Relaxed surfaces of TiN24Ta5Re10 (P-1)

Miller indices refer to the conventional cell with roughly a = 10.0 Å, b = 4.9 Å, c = 20.7 Å, alpha = 90.0°, beta = 90.0°, gamma = 120.3°. A slab's termination, or an adsorbate's site, needn't be the most stable one. Unless it was free, the lattice is the bulk crystal's, which may come from another functional.

A (001) slab with N24Re10Ta3Ti beyond the crystal's formula (N96Re40Ta18Ti4), relaxed in r2SCAN:
158
Lattice="4.9348 0 0 -0.1075 8.6117 0 0 0 53.706" pbc="T T F"
N 4.522 0.716 7.56
N 2.052 2.143 7.557
N 4.487 3.57 7.557
N 2.001 5.022 7.559
N 4.465 6.449 7.557
N 1.966 7.876 7.557
Re 2.872 0.692 8.732
Re 0.417 2.145 8.732
Re 2.836 3.597 8.726
Re 0.351 4.998 8.731
Re 2.83 6.451 8.731
Re 0.315 7.903 8.726
N 4.506 0.744 10.008
N 2.085 2.148 10.002
N 4.467 3.544 10.002
N 1.985 5.05 10.008
N 4.499 6.454 10.001
N 1.946 7.849 10.002
Ta 3.696 2.128 11.397
Ta 1.174 6.434 11.395
N 2.858 0.757 12.658
N 0.366 2.188 12.658
N 2.873 3.533 12.662
N 0.337 5.063 12.658
N 2.779 6.494 12.658
N 0.352 7.838 12.661
Ta 4.54 0.686 13.944
Re 1.998 2.153 13.938
Re 4.504 3.621 13.938
Ta 2.018 4.993 13.944
Re 4.412 6.459 13.937
Re 1.983 7.927 13.938
N 2.862 0.77 15.192
N 0.352 2.191 15.192
N 2.878 3.523 15.195
N 0.34 5.076 15.191
N 2.766 6.497 15.191
N 0.358 7.828 15.195
Ti 3.684 2.144 16.444
Ti 1.166 6.449 16.445
N 4.483 0.778 17.807
N 2.078 2.096 17.806
N 4.512 3.519 17.807
N 1.966 5.08 17.801
N 4.496 6.401 17.804
N 1.988 7.826 17.804
Ta 2.83 3.602 19.03
Ta 0.305 7.914 19.025
Re 2.861 0.676 19.058
Re 0.431 2.142 19.062
Re 0.345 4.975 19.057
Re 2.849 6.444 19.053
N 4.496 0.75 20.349
N 2.054 2.111 20.344
N 4.504 3.543 20.347
N 1.989 5.044 20.338
N 4.474 6.418 20.341
N 1.99 7.858 20.338
Ta 3.671 2.149 21.535
Ta 1.163 6.467 21.487
N 0.262 2.168 23.045
N 2.829 3.573 23.02
N 0.383 5.089 23.013
N 2.764 6.473 23.029
N 0.365 7.831 22.982
N 2.894 0.804 23.056
Re 4.583 0.591 24.253
Re 1.925 2.204 24.26
Re 4.462 3.686 24.258
Re 2.005 5.02 24.258
Re 4.45 6.463 24.265
Re 1.979 7.923 24.259
N 2.88 0.776 25.491
N 0.288 2.167 25.51
N 2.818 3.596 25.504
N 0.383 5.084 25.522
N 2.771 6.473 25.5
N 0.366 7.836 25.557
Ta 3.644 2.153 26.769
Ta 1.176 6.48 26.937
N 4.454 0.797 28.149
N 2.05 2.16 28.206
N 4.437 3.549 28.184
N 2.003 5.037 28.202
N 4.533 6.466 28.196
N 1.94 7.857 28.215
Re 2.842 0.71 29.447
Re 0.37 2.17 29.441
Re 2.816 3.613 29.448
Re 0.359 4.947 29.448
Re 2.896 6.428 29.446
Re 0.237 8.042 29.453
N 1.926 7.829 30.649
N 4.455 0.802 30.724
N 2.057 2.16 30.677
N 4.437 3.544 30.693
N 1.991 5.06 30.686
N 4.559 6.465 30.661
Ta 3.658 2.166 32.219
Ta 1.149 6.484 32.171
N 2.831 0.775 33.368
N 0.346 2.215 33.365
N 2.831 3.589 33.368
N 0.316 5.09 33.359
N 2.767 6.522 33.362
N 0.324 7.883 33.357
Re 4.476 3.658 34.649
Re 4.389 6.491 34.644
Re 1.959 7.957 34.648
Ta 4.515 0.719 34.681
Re 1.972 2.189 34.652
Ta 1.99 5.031 34.676
N 2.832 0.807 35.902
N 0.324 2.232 35.902
N 2.855 3.553 35.905
N 0.308 5.114 35.899
N 2.742 6.537 35.9
N 0.338 7.854 35.899
Ti 3.655 2.184 37.261
Ti 1.136 6.488 37.262
N 4.463 0.805 38.511
N 2.054 2.136 38.515
N 4.48 3.557 38.515
N 1.942 5.11 38.511
N 4.469 6.442 38.514
N 1.958 7.863 38.514
Re 2.837 0.706 39.768
Re 0.409 2.174 39.768
Ta 2.802 3.64 39.762
Re 0.317 5.012 39.768
Re 2.822 6.48 39.768
Ta 0.281 7.946 39.762
N 4.468 0.795 41.045
N 2.041 2.139 41.048
N 4.484 3.57 41.048
N 1.948 5.1 41.044
N 4.455 6.445 41.048
N 1.962 7.876 41.048
Ta 3.646 2.199 42.311
Ta 1.124 6.504 42.309
N 2.875 0.784 43.704
N 0.322 2.179 43.705
N 2.835 3.583 43.698
N 0.354 5.089 43.704
N 2.735 6.485 43.704
N 0.314 7.888 43.698
Re 4.505 0.73 44.98
Re 1.99 2.182 44.975
Re 4.469 3.635 44.975
Re 1.984 5.036 44.98
Re 4.404 6.488 44.974
Re 1.948 7.941 44.974
N 2.855 0.757 46.149
N 0.355 2.184 46.149
N 2.819 3.611 46.147
N 0.333 5.063 46.149
N 2.769 6.49 46.149
N 0.298 7.917 46.146
